Relaxed structures from a DFT study of As on N's site next to B on Ga's site in GaN (P63mc)

They can include metastable forms and reference structures, such as a clean host or a free molecule. Learned potentials proposed many of the starting structures, and made any amorphous part.

A periodic cell (AsBGa149N149, charge +2), relaxed in HSE06:
300
Lattice="15.9242 0 0 -7.9621 13.7908 0 0 0 15.534" pbc="T T T"
Ga 0.007 1.817 0
Ga 3.199 1.82 0
Ga 9.555 1.848 0.007
Ga 12.733 1.828 0.004
Ga 1.612 4.489 0.007
Ga 7.957 4.603 0.002
Ga -3.174 7.337 0.004
Ga 3.057 7.335 0.035
Ga 6.35 7.348 0.014
Ga 9.552 7.345 0
Ga 8.016 10.115 0.005
Ga -6.352 12.866 0
Ga -3.191 12.904 0.001
Ga 0.026 12.854 0.035
Ga 3.219 12.899 0.047
Ga 6.416 12.908 0.009
Ga -0.003 7.035 0.106
Ga -1.71 10.258 0.091
Ga 5.043 10.279 0.108
B 1.847 10.455 0.239
N 1.675 10.237 1.749
N 6.37 1.851 1.949
N 4.77 4.612 1.947
N 11.15 4.599 1.95
N 9.554 7.357 1.95
N -4.76 10.108 1.945
N 0.007 1.828 1.952
N 3.192 1.832 1.952
N 12.749 1.842 1.954
N 9.56 1.851 1.956
N -1.589 4.588 1.951
N 1.599 4.576 1.957
N 7.96 4.604 1.953
N 0.009 7.307 2.013
N -3.175 7.353 1.952
N 3.165 7.377 1.957
N 6.366 7.361 1.956
N -1.584 10.133 1.984
N 4.799 10.13 1.961
N 7.971 10.112 1.95
N -6.359 12.864 1.95
N -3.175 12.874 1.951
N 0.003 12.892 1.971
N 3.213 12.905 1.98
N 6.384 12.872 1.955
Ga 0.039 9.2 2.504
Ga 1.601 0.914 2.593
Ga 4.784 0.926 2.595
Ga 7.963 0.949 2.596
Ga 14.339 0.926 2.601
Ga 11.155 0.955 2.609
Ga 0.001 3.664 2.596
Ga 3.195 3.665 2.597
Ga 6.367 3.69 2.589
Ga 9.554 3.689 2.594
Ga 12.738 3.678 2.594
Ga -1.61 6.412 2.625
Ga 1.606 6.398 2.631
Ga 4.775 6.442 2.591
Ga 7.964 6.436 2.595
Ga 11.145 6.434 2.588
Ga -3.185 9.18 2.608
Ga 3.185 9.217 2.553
Ga 6.403 9.179 2.619
Ga 9.568 9.19 2.594
Ga -4.767 11.951 2.591
Ga -1.586 11.986 2.623
Ga 1.607 12.014 2.599
Ga 4.792 11.993 2.628
Ga 7.977 11.953 2.6
N 1.597 0.917 4.543
N 4.783 0.921 4.543
N 7.965 0.933 4.542
N 14.333 0.918 4.548
N 0.002 3.673 4.543
N 3.191 3.675 4.544
N 6.367 3.685 4.54
N 9.553 3.685 4.544
N 12.738 3.678 4.543
N 4.778 6.443 4.536
N 7.96 6.441 4.544
N 11.144 6.437 4.537
N -3.177 9.193 4.544
N 0.031 9.206 4.47
N 3.183 9.212 4.498
N 9.558 9.196 4.541
N -4.771 11.952 4.538
N 1.6 11.96 4.533
N 7.966 11.951 4.547
N 11.148 0.931 4.552
N -1.596 6.431 4.558
N 1.604 6.426 4.559
N 6.373 9.197 4.55
N -1.587 11.961 4.552
N 4.785 11.959 4.554
Ga 0.005 1.834 5.183
Ga 3.189 1.836 5.182
Ga 6.37 1.848 5.184
Ga 12.743 1.843 5.189
Ga 9.554 1.85 5.189
Ga -1.591 4.586 5.183
Ga 1.596 4.582 5.185
Ga 4.777 4.601 5.182
Ga 7.96 4.601 5.182
Ga 11.146 4.599 5.181
Ga -3.192 7.351 5.18
Ga 0.006 7.361 5.151
Ga 3.192 7.364 5.165
Ga 6.37 7.354 5.189
Ga 9.554 7.356 5.181
Ga -4.775 10.116 5.179
Ga -1.576 10.114 5.152
Ga 1.598 10.124 5.168
Ga 4.78 10.119 5.176
Ga 7.969 10.116 5.19
Ga -6.363 12.871 5.182
Ga -3.187 12.877 5.184
Ga 0.003 12.89 5.174
Ga 3.193 12.886 5.183
Ga 6.381 12.876 5.195
N 0.001 1.832 7.132
N 3.186 1.837 7.132
N 6.37 1.844 7.135
N 9.554 1.841 7.14
N 12.739 1.837 7.138
N -1.594 4.585 7.127
N 1.593 4.588 7.129
N 4.775 4.603 7.134
N 7.959 4.6 7.134
N 11.145 4.596 7.132
N -3.194 7.352 7.121
N -0.001 7.355 7.107
N 3.189 7.36 7.111
N 6.364 7.359 7.14
N 9.55 7.356 7.132
N -4.783 10.115 7.126
N -1.59 10.114 7.108
N 1.594 10.118 7.117
N 4.778 10.117 7.124
N 7.959 10.112 7.14
N -6.369 12.868 7.132
N -3.187 12.874 7.13
N 0.001 12.884 7.116
N 3.193 12.877 7.127
N 6.369 12.868 7.144
Ga -1.602 6.426 7.734
Ga 1.6 6.43 7.735
Ga -3.192 9.19 7.739
Ga -0.004 9.19 7.737
Ga 3.193 9.19 7.744
Ga -1.589 11.962 7.743
Ga 1.593 11.973 7.736
Ga 1.594 0.917 7.767
Ga 4.779 0.922 7.768
Ga 7.96 0.926 7.774
Ga 11.146 0.923 7.774
Ga 14.332 0.919 7.772
Ga -0.001 3.67 7.764
Ga 3.188 3.674 7.767
Ga 6.367 3.682 7.772
Ga 9.551 3.681 7.77
Ga 12.735 3.675 7.768
Ga 4.772 6.438 7.772
Ga 7.958 6.437 7.771
Ga 11.14 6.433 7.766
Ga 6.365 9.196 7.776
Ga 9.553 9.192 7.769
Ga -4.777 11.951 7.766
Ga 4.775 11.952 7.776
Ga 7.965 11.951 7.773
N 1.593 0.914 9.719
N 4.779 0.921 9.721
N 7.959 0.918 9.731
N 11.142 0.915 9.731
N 14.328 0.913 9.725
N -0.004 3.669 9.715
N 3.187 3.672 9.719
N 6.363 3.681 9.727
N 9.547 3.678 9.724
N 12.73 3.669 9.72
N -1.616 6.415 9.681
N 1.605 6.42 9.688
N 4.762 6.441 9.732
N 7.951 6.438 9.725
N 11.137 6.433 9.719
N -3.203 9.184 9.69
N -0.01 9.185 9.697
N 3.192 9.185 9.693
N 6.355 9.198 9.738
N 9.546 9.192 9.724
N -4.776 11.949 9.72
N 4.766 11.944 9.741
N 7.96 11.949 9.726
N -1.587 11.969 9.698
N 1.591 11.983 9.679
Ga 1.607 10.144 10.23
Ga -1.6 4.582 10.343
Ga 1.591 4.582 10.34
Ga -3.191 7.348 10.336
Ga -0.01 7.304 10.262
Ga -4.784 10.11 10.346
Ga -1.628 10.129 10.272
Ga -3.185 12.875 10.346
Ga 0 1.83 10.351
Ga 3.184 1.834 10.351
Ga 6.368 1.842 10.359
Ga 9.551 1.842 10.359
Ga 12.736 1.834 10.355
Ga 4.771 4.599 10.359
Ga 7.956 4.598 10.357
Ga 11.141 4.594 10.354
Ga 3.168 7.359 10.354
Ga 6.36 7.353 10.359
Ga 9.547 7.351 10.354
Ga 4.759 10.106 10.369
Ga 7.957 10.112 10.355
Ga -6.368 12.868 10.353
Ga 0.007 12.872 10.36
Ga 3.174 12.873 10.366
Ga 6.369 12.868 10.354
N -0.017 7.291 12.203
N -1.631 10.131 12.227
N 1.594 10.167 12.152
N -0.001 1.822 12.305
N 3.187 1.83 12.304
N 6.373 1.841 12.317
N 9.551 1.839 12.315
N 12.732 1.825 12.31
N -1.6 4.576 12.3
N 1.588 4.575 12.294
N 4.765 4.615 12.319
N 7.955 4.601 12.312
N 11.141 4.595 12.309
N -3.186 7.35 12.3
N 3.139 7.385 12.343
N 6.349 7.357 12.319
N 9.546 7.351 12.31
N -4.778 10.106 12.307
N 7.946 10.107 12.316
N -6.367 12.862 12.309
N -3.178 12.869 12.303
N 0.023 12.856 12.342
N 3.166 12.859 12.342
N 6.365 12.859 12.314
N 4.721 10.097 12.371
Ga -0.009 9.182 12.547
Ga 1.596 0.911 12.94
Ga 4.78 0.919 12.936
Ga 11.138 0.92 12.946
Ga 14.329 0.915 12.935
Ga -0.006 3.658 12.933
Ga 3.183 3.666 12.936
Ga 6.362 3.686 12.944
Ga 9.547 3.68 12.943
Ga 12.728 3.666 12.935
Ga -1.601 6.413 12.916
Ga 1.56 6.401 12.926
Ga 7.95 6.436 12.943
Ga 11.142 6.432 12.938
Ga 4.747 6.456 12.949
Ga -3.18 9.187 12.915
Ga 3.066 9.232 12.913
Ga 6.353 9.189 12.931
Ga 9.551 9.187 12.93
Ga -4.771 11.948 12.934
Ga 7.966 11.948 12.939
Ga -1.59 11.95 12.924
Ga 4.773 11.957 12.936
Ga 7.965 0.919 12.951
Ga 1.597 11.911 12.982
As 0.402 9.155 14.825
N 1.602 0.906 14.896
N 4.791 0.924 14.89
N 7.982 0.893 14.908
N 11.137 0.905 14.902
N 14.329 0.919 14.892
N -0.009 3.642 14.892
N 3.209 3.642 14.889
N 6.36 3.695 14.899
N 9.546 3.681 14.898
N 12.715 3.651 14.89
N 1.601 6.29 14.887
N -1.62 6.366 14.884
N 7.942 6.447 14.9
N 11.15 6.44 14.895
N 4.708 6.512 14.911
N -3.126 9.191 14.888
N 6.372 9.193 14.896
N 9.575 9.185 14.889
N -4.757 11.944 14.894
N 7.972 11.945 14.899
N -1.583 11.995 14.888
N 4.79 11.974 14.902
N 2.432 9.283 14.956
N 1.669 11.796 15.056
Ga 6.378 1.844 15.532
Ga -1.618 4.528 15.532
Ga 4.76 4.614 15.531
Ga 11.141 4.595 15.532
Ga -4.766 10.11 15.53

A periodic cell (AsBGa149N149, charge +1, net moment 1 μB), relaxed in HSE06:
300
Lattice="15.9242 0 0 -7.9621 13.7908 0 0 0 15.534" pbc="T T T"
Ga 0.002 1.833 0.001
Ga 3.189 1.84 0.002
Ga 9.554 1.829 0.005
Ga 12.735 1.823 0.001
Ga -1.612 4.55 0.001
Ga 1.622 4.541 0.005
Ga 7.961 4.596 0.002
Ga 11.14 4.592 -0.001
Ga -3.185 7.354 0.007
Ga 3.135 7.403 0.023
Ga 6.362 7.358 0.005
Ga 9.548 7.351 -0.001
Ga -4.827 10.119 0.001
Ga 7.947 10.116 0.001
Ga 4.798 10.153 0.022
Ga 0.017 12.803 0.023
Ga -6.373 12.876 0.001
Ga -3.218 12.925 0.005
Ga 3.231 12.868 0.022
Ga 6.392 12.883 0.005
Ga 0.024 7.099 0.101
Ga -1.802 10.261 0.101
B 1.958 10.324 0.15
N 1.692 10.17 1.69
N 0.003 1.838 1.953
N 3.187 1.839 1.955
N 6.374 1.838 1.95
N 9.559 1.839 1.954
N 12.743 1.837 1.952
N -1.594 4.59 1.954
N 1.6 4.585 1.958
N 4.779 4.601 1.95
N 7.964 4.597 1.954
N 11.148 4.595 1.952
N 0.009 7.306 2.017
N -3.181 7.356 1.958
N 3.181 7.36 1.961
N 6.372 7.358 1.954
N 9.554 7.356 1.952
N -4.783 10.115 1.954
N -1.63 10.145 2.017
N 4.8 10.125 1.959
N 7.963 10.116 1.952
N -6.369 12.873 1.953
N -3.191 12.883 1.958
N 0.003 12.865 1.961
N 3.207 12.884 1.959
N 6.38 12.877 1.955
Ga 0.014 9.201 2.486
Ga 1.595 0.92 2.593
Ga 4.778 0.929 2.597
Ga 7.966 0.925 2.588
Ga 11.152 0.933 2.598
Ga 14.337 0.923 2.595
Ga 0.002 3.672 2.594
Ga 3.194 3.672 2.597
Ga 6.372 3.678 2.588
Ga 9.554 3.679 2.592
Ga 12.736 3.673 2.593
Ga -1.612 6.418 2.621
Ga 1.615 6.409 2.626
Ga 4.785 6.435 2.588
Ga 7.964 6.434 2.592
Ga 11.142 6.432 2.589
Ga -3.209 9.185 2.621
Ga 3.206 9.2 2.554
Ga 6.384 9.19 2.598
Ga 9.55 9.192 2.593
Ga -4.78 11.956 2.594
Ga -1.603 11.984 2.626
Ga 1.609 11.966 2.554
Ga 4.797 11.963 2.601
Ga 7.968 11.954 2.595
N 1.595 0.92 4.544
N 4.78 0.923 4.546
N 7.966 0.922 4.537
N 11.148 0.921 4.544
N 14.333 0.92 4.546
N 0.002 3.677 4.544
N 3.19 3.677 4.546
N 6.371 3.678 4.542
N 9.555 3.677 4.544
N 12.739 3.676 4.543
N 4.783 6.437 4.537
N 7.962 6.435 4.544
N 11.144 6.433 4.54
N 0.024 9.207 4.462
N 3.181 9.203 4.504
N 6.372 9.193 4.544
N 9.553 9.193 4.543
N 1.599 11.943 4.504
N -4.776 11.953 4.544
N 4.785 11.956 4.543
N 7.964 11.952 4.546
N -1.598 6.433 4.559
N 1.605 6.428 4.559
N -3.189 9.19 4.559
N -1.592 11.965 4.559
Ga 0.006 7.364 5.148
Ga -1.581 10.113 5.148
Ga 0.003 1.838 5.182
Ga 3.187 1.84 5.183
Ga 6.374 1.841 5.182
Ga 9.556 1.841 5.183
Ga 12.741 1.838 5.184
Ga -1.591 4.589 5.184
Ga 1.597 4.588 5.187
Ga 4.781 4.598 5.182
Ga 7.963 4.597 5.181
Ga 11.146 4.596 5.181
Ga -3.194 7.349 5.185
Ga 3.195 7.36 5.166
Ga 6.373 7.354 5.183
Ga 9.553 7.354 5.181
Ga -4.783 10.117 5.184
Ga 1.597 10.115 5.161
Ga 4.781 10.117 5.166
Ga 7.963 10.114 5.184
Ga -6.368 12.873 5.182
Ga -3.19 12.879 5.187
Ga 0.009 12.877 5.166
Ga 3.19 12.872 5.166
Ga 6.376 12.874 5.186
N 0.001 1.838 7.133
N 3.187 1.839 7.135
N 6.374 1.839 7.135
N 9.555 1.837 7.136
N 12.739 1.837 7.135
N -1.592 4.589 7.13
N 1.595 4.592 7.134
N 4.78 4.6 7.135
N 7.962 4.596 7.134
N 11.146 4.595 7.133
N -3.192 7.351 7.128
N 0.002 7.358 7.108
N 3.193 7.357 7.113
N 6.369 7.356 7.136
N 9.553 7.354 7.133
N -4.783 10.116 7.13
N -1.588 10.113 7.108
N 1.596 10.115 7.113
N 4.781 10.116 7.117
N 7.961 10.113 7.135
N -6.369 12.872 7.133
N -3.187 12.875 7.134
N 0.007 12.877 7.113
N 3.19 12.872 7.117
N 6.37 12.871 7.136
Ga -1.596 6.431 7.742
Ga 1.602 6.436 7.743
Ga -3.19 9.192 7.742
Ga 0 9.193 7.743
Ga 3.197 9.191 7.742
Ga -1.587 11.959 7.743
Ga 1.596 11.963 7.742
Ga 1.594 0.92 7.768
Ga 4.78 0.923 7.77
Ga 7.964 0.918 7.772
Ga 11.148 0.917 7.769
Ga 14.333 0.92 7.769
Ga 0.001 3.675 7.768
Ga 3.189 3.677 7.77
Ga 6.371 3.678 7.772
Ga 9.554 3.676 7.77
Ga 12.737 3.675 7.769
Ga 4.778 6.437 7.772
Ga 7.961 6.435 7.77
Ga 11.143 6.433 7.77
Ga 6.369 9.195 7.769
Ga 9.552 9.192 7.769
Ga -4.778 11.953 7.768
Ga 4.777 11.951 7.766
Ga 7.964 11.952 7.769
N 1.594 0.919 9.721
N 4.78 0.923 9.722
N 7.963 0.911 9.731
N 11.147 0.913 9.726
N 14.332 0.919 9.722
N 0.001 3.677 9.72
N 3.189 3.677 9.722
N 6.369 3.677 9.727
N 9.553 3.674 9.723
N 12.736 3.673 9.722
N -1.605 6.424 9.693
N 1.61 6.432 9.698
N 4.771 6.44 9.731
N 7.959 6.435 9.723
N 11.143 6.433 9.723
N -3.201 9.188 9.693
N -0.001 9.193 9.703
N 3.204 9.187 9.688
N 6.365 9.196 9.726
N 9.549 9.192 9.722
N 4.773 11.949 9.727
N -4.776 11.952 9.72
N -1.586 11.969 9.698
N 1.597 11.971 9.688
N 7.963 11.952 9.722
Ga -1.595 4.591 10.349
Ga 1.596 4.594 10.349
Ga -0.001 7.321 10.285
Ga -3.187 7.353 10.344
Ga -4.784 10.113 10.349
Ga -1.622 10.129 10.285
Ga 1.624 10.131 10.26
Ga -3.185 12.875 10.349
Ga 0.002 1.838 10.355
Ga 3.186 1.839 10.354
Ga 6.373 1.837 10.361
Ga 9.554 1.836 10.359
Ga 12.739 1.835 10.355
Ga 4.778 4.6 10.361
Ga 7.962 4.596 10.358
Ga 11.144 4.594 10.357
Ga 3.182 7.367 10.365
Ga 6.368 7.355 10.359
Ga 9.551 7.353 10.357
Ga 4.774 10.111 10.364
Ga 7.959 10.114 10.355
Ga -6.369 12.872 10.355
Ga 0.01 12.862 10.365
Ga 3.182 12.869 10.364
Ga 6.371 12.871 10.353
N -0.004 7.312 12.231
N -1.631 10.131 12.231
N 1.632 10.136 12.187
N 0.001 1.838 12.309
N 3.186 1.839 12.306
N 6.38 1.832 12.318
N 9.553 1.832 12.314
N 12.735 1.83 12.31
N -1.596 4.59 12.306
N 1.595 4.596 12.303
N 4.777 4.608 12.318
N 7.962 4.596 12.312
N 11.144 4.595 12.311
N -3.183 7.356 12.306
N 3.17 7.393 12.346
N 6.364 7.357 12.314
N 9.552 7.353 12.311
N -4.785 10.113 12.306
N 4.759 10.111 12.334
N 7.953 10.113 12.31
N 0.026 12.838 12.346
N -6.369 12.872 12.309
N -3.184 12.873 12.303
N 3.174 12.856 12.334
N 6.372 12.872 12.307
Ga 0.011 9.2 12.61
Ga 1.595 0.92 12.943
Ga 4.778 0.922 12.94
Ga 11.143 0.912 12.943
Ga 14.334 0.92 12.941
Ga 0.001 3.675 12.94
Ga 3.188 3.676 12.94
Ga 6.371 3.677 12.947
Ga 9.552 3.674 12.945
Ga 12.734 3.67 12.938
Ga -1.593 6.429 12.929
Ga 1.585 6.43 12.94
Ga 7.958 6.434 12.945
Ga 11.145 6.434 12.943
Ga -3.19 9.196 12.929
Ga 6.362 9.193 12.943
Ga 9.546 9.192 12.938
Ga -1.601 11.947 12.94
Ga -4.778 11.953 12.94
Ga 4.787 11.957 12.944
Ga 7.964 11.953 12.941
Ga 7.97 0.902 12.953
Ga 4.767 6.45 12.953
Ga 3.142 9.24 12.976
Ga 1.612 11.891 12.976
N 1.595 0.92 14.898
N 4.775 0.944 14.892
N 7.987 0.863 14.91
N 11.136 0.892 14.899
N 14.333 0.921 14.896
N 0.002 3.67 14.898
N 3.206 3.662 14.892
N 6.371 3.677 14.901
N 9.55 3.667 14.899
N 12.722 3.655 14.894
N -1.61 6.393 14.894
N 1.633 6.361 14.897
N 7.951 6.436 14.899
N 11.147 6.435 14.9
N 4.741 6.485 14.91
N -3.23 9.199 14.894
N 6.341 9.197 14.899
N 9.526 9.189 14.894
As 0.156 9.283 14.911
N -4.782 11.957 14.898
N -1.637 12.023 14.897
N 4.802 11.966 14.899
N 7.964 11.951 14.896
N 3.022 9.385 15.018
N 1.677 11.714 15.018
Ga 6.382 1.827 15.532
Ga 4.774 4.613 15.532

A periodic cell (AsBGa149N149), relaxed in HSE06:
300
Lattice="15.9242 0 0 -7.9621 13.7908 0 0 0 15.534" pbc="T T T"
Ga 0.003 1.836 0
Ga 3.19 1.841 0.001
Ga 9.556 1.823 0.002
Ga 12.733 1.821 0.001
Ga -1.614 4.552 0
Ga 1.618 4.553 0.003
Ga 7.959 4.595 0.001
Ga -3.187 7.354 0
Ga 3.129 7.426 0.012
Ga 6.357 7.364 0.003
Ga -4.827 10.116 0
Ga 4.78 10.15 0.018
Ga 7.943 10.116 0.001
Ga 0.034 12.787 0.011
Ga -6.37 12.875 0
Ga -3.209 12.915 0.003
Ga 3.218 12.855 0.018
Ga 6.391 12.883 0.004
Ga 0.003 7.137 0.077
Ga -1.78 10.225 0.077
B 1.842 10.257 0.098
N 1.684 10.166 1.731
N 6.376 1.837 1.95
N 4.78 4.603 1.95
N 0.006 1.84 1.954
N 3.189 1.841 1.955
N 9.56 1.839 1.954
N 12.745 1.84 1.954
N -1.594 4.589 1.955
N 1.601 4.587 1.957
N 7.964 4.597 1.954
N 11.147 4.595 1.952
N 0.004 7.307 2.012
N -3.184 7.355 1.955
N 3.181 7.366 1.957
N 6.373 7.359 1.954
N 9.553 7.355 1.952
N -4.784 10.115 1.955
N -1.632 10.14 2.012
N 4.809 10.129 1.964
N 7.966 10.117 1.954
N -6.365 12.875 1.954
N -3.189 12.883 1.957
N 0.008 12.862 1.957
N 3.215 12.89 1.964
N 6.386 12.881 1.957
Ga 0.036 9.214 2.47
Ga 3.198 9.219 2.546
Ga 1.621 11.951 2.546
Ga 1.597 0.922 2.591
Ga 4.78 0.927 2.593
Ga 7.969 0.916 2.582
Ga 11.155 0.928 2.595
Ga 14.338 0.925 2.593
Ga 0.003 3.677 2.591
Ga 3.194 3.676 2.593
Ga 6.371 3.678 2.585
Ga 9.554 3.677 2.589
Ga 12.737 3.674 2.591
Ga -1.607 6.423 2.613
Ga 1.611 6.419 2.612
Ga 4.779 6.443 2.582
Ga 7.961 6.435 2.59
Ga 11.143 6.433 2.585
Ga -3.203 9.187 2.613
Ga 6.382 9.195 2.595
Ga 9.551 9.193 2.591
Ga -4.776 11.955 2.591
Ga -1.597 11.976 2.612
Ga 4.799 11.964 2.597
Ga 7.97 11.955 2.593
N 1.596 0.921 4.544
N 4.781 0.924 4.545
N 7.967 0.923 4.535
N 11.149 0.924 4.545
N 14.335 0.922 4.546
N 0.003 3.678 4.543
N 3.191 3.678 4.545
N 6.371 3.678 4.541
N 9.554 3.677 4.543
N 12.739 3.676 4.544
N 4.783 6.437 4.535
N 7.962 6.435 4.543
N 11.142 6.433 4.539
N 0.023 9.207 4.463
N 3.185 9.204 4.507
N 6.375 9.193 4.545
N 9.553 9.193 4.544
N 1.602 11.947 4.507
N -4.775 11.954 4.543
N 4.788 11.958 4.544
N 7.966 11.953 4.546
N -1.599 6.433 4.556
N 1.605 6.43 4.553
N -3.19 9.189 4.556
N -1.591 11.965 4.553
Ga 0.006 7.368 5.141
Ga -1.578 10.111 5.141
Ga 0.003 1.84 5.18
Ga 3.189 1.841 5.181
Ga 6.375 1.84 5.179
Ga 9.556 1.84 5.18
Ga 12.741 1.839 5.183
Ga -1.591 4.591 5.18
Ga 1.597 4.593 5.182
Ga 4.781 4.601 5.179
Ga 7.962 4.597 5.179
Ga 11.146 4.596 5.179
Ga -3.193 7.35 5.18
Ga 3.194 7.364 5.16
Ga 6.371 7.355 5.18
Ga 9.553 7.354 5.179
Ga -4.781 10.116 5.18
Ga 1.597 10.115 5.155
Ga 4.78 10.117 5.164
Ga 7.963 10.114 5.183
Ga -6.367 12.873 5.18
Ga -3.186 12.877 5.182
Ga 0.012 12.874 5.16
Ga 3.19 12.872 5.164
Ga 6.376 12.875 5.184
N 0.002 1.838 7.132
N 3.187 1.84 7.133
N 6.374 1.839 7.133
N 9.555 1.837 7.135
N 12.739 1.837 7.135
N -1.593 4.589 7.128
N 1.595 4.593 7.131
N 4.78 4.6 7.133
N 7.962 4.596 7.133
N 11.145 4.595 7.132
N -3.193 7.35 7.125
N 0.001 7.357 7.104
N 3.193 7.358 7.111
N 6.369 7.356 7.135
N 9.552 7.354 7.132
N -4.784 10.116 7.128
N -1.589 10.113 7.104
N 1.596 10.115 7.11
N 4.782 10.117 7.117
N 7.961 10.114 7.135
N -6.369 12.873 7.132
N -3.187 12.875 7.131
N 0.006 12.876 7.111
N 3.19 12.873 7.117
N 6.371 12.872 7.137
Ga -1.596 6.433 7.74
Ga 1.601 6.438 7.741
Ga -3.189 9.192 7.74
Ga 0.001 9.194 7.74
Ga 3.194 9.192 7.742
Ga -1.586 11.958 7.741
Ga 1.596 11.961 7.742
Ga 1.594 0.92 7.768
Ga 4.78 0.921 7.769
Ga 7.964 0.916 7.771
Ga 11.148 0.915 7.769
Ga 14.333 0.92 7.769
Ga 0.001 3.677 7.767
Ga 3.188 3.678 7.769
Ga 6.37 3.677 7.771
Ga 9.553 3.675 7.769
Ga 12.737 3.675 7.768
Ga 4.775 6.439 7.771
Ga 7.96 6.435 7.769
Ga 11.143 6.433 7.769
Ga 6.367 9.196 7.769
Ga 9.552 9.193 7.768
Ga -4.777 11.953 7.767
Ga 4.776 11.951 7.767
Ga 7.964 11.953 7.769
N 1.593 0.92 9.72
N 4.779 0.922 9.721
N 7.963 0.91 9.729
N 11.146 0.912 9.725
N 14.332 0.919 9.721
N 0 3.678 9.718
N 3.188 3.677 9.721
N 6.368 3.676 9.725
N 9.551 3.673 9.723
N 12.734 3.672 9.721
N -1.607 6.424 9.689
N 1.608 6.432 9.695
N 4.77 6.44 9.729
N 7.957 6.435 9.723
N 11.141 6.432 9.721
N -3.202 9.187 9.689
N -0.002 9.192 9.696
N 3.2 9.188 9.687
N 6.364 9.196 9.725
N 9.548 9.192 9.721
N 4.773 11.949 9.726
N -4.777 11.952 9.718
N -1.587 11.967 9.695
N 1.596 11.968 9.687
N 7.962 11.952 9.721
Ga -1.596 4.592 10.349
Ga 1.595 4.597 10.349
Ga -0.003 7.325 10.289
Ga -3.187 7.354 10.344
Ga -4.783 10.112 10.349
Ga -1.619 10.125 10.289
Ga 1.618 10.128 10.275
Ga -3.183 12.873 10.349
Ga 0.001 1.839 10.356
Ga 3.186 1.839 10.355
Ga 6.373 1.836 10.361
Ga 9.554 1.834 10.36
Ga 12.737 1.834 10.357
Ga 4.777 4.601 10.361
Ga 7.96 4.596 10.359
Ga 11.144 4.594 10.357
Ga 3.179 7.369 10.368
Ga 6.365 7.357 10.36
Ga 9.55 7.353 10.357
Ga 4.77 10.111 10.369
Ga 7.957 10.114 10.357
Ga -6.369 12.872 10.356
Ga 0.01 12.859 10.367
Ga 3.179 12.866 10.369
Ga 6.369 12.87 10.355
N -0.009 7.308 12.225
N -1.637 10.128 12.225
N 1.625 10.132 12.195
N 0.001 1.838 12.308
N 3.187 1.839 12.306
N 6.379 1.832 12.317
N 9.553 1.831 12.314
N 12.735 1.829 12.31
N -1.598 4.587 12.303
N 1.594 4.596 12.302
N 4.776 4.608 12.317
N 7.96 4.595 12.311
N 11.142 4.593 12.311
N -3.187 7.354 12.303
N 3.168 7.391 12.34
N 6.362 7.357 12.314
N 9.549 7.353 12.311
N -4.789 10.113 12.303
N 4.758 10.111 12.331
N 7.951 10.114 12.31
N 0.023 12.839 12.34
N -6.37 12.872 12.308
N -3.185 12.873 12.302
N 3.173 12.855 12.331
N 6.372 12.872 12.307
Ga -0.002 9.193 12.661
Ga 1.595 0.92 12.944
Ga 4.778 0.919 12.941
Ga 11.143 0.907 12.949
Ga 14.333 0.919 12.944
Ga 0 3.677 12.941
Ga 3.186 3.678 12.941
Ga 6.369 3.677 12.948
Ga 9.55 3.671 12.946
Ga 12.734 3.668 12.941
Ga -1.593 6.429 12.932
Ga 1.58 6.435 12.942
Ga 7.955 6.435 12.946
Ga 11.144 6.434 12.944
Ga -3.191 9.196 12.932
Ga 6.358 9.196 12.949
Ga 9.544 9.193 12.941
Ga -1.599 11.941 12.942
Ga -4.777 11.952 12.941
Ga 7.963 11.953 12.944
Ga 7.969 0.897 12.955
Ga 4.762 6.452 12.955
Ga 3.138 9.239 12.998
Ga 1.608 11.888 12.998
Ga 4.784 11.956 12.952
N 1.597 0.922 14.898
N 4.775 0.941 14.892
N 7.985 0.863 14.909
N 11.141 0.895 14.901
N 14.336 0.924 14.897
N 0.002 3.67 14.898
N 3.203 3.664 14.892
N 6.368 3.676 14.901
N 9.547 3.666 14.9
N 12.72 3.651 14.894
N -1.622 6.379 14.892
N 1.625 6.366 14.895
N 7.948 6.435 14.9
N 11.14 6.431 14.899
N 4.74 6.483 14.909
N -3.248 9.196 14.892
N 6.346 9.2 14.901
N 9.522 9.189 14.894
As 0.199 9.309 14.935
N -4.783 11.957 14.898
N -1.637 12.015 14.895
N 4.813 11.972 14.901
N 7.969 11.953 14.897
N 3.068 9.378 15.014
N 1.694 11.758 15.014
Ga 6.385 1.823 15.53
Ga 4.771 4.617 15.53
Ga 11.14 4.59 15.532
Ga 9.545 7.352 15.532
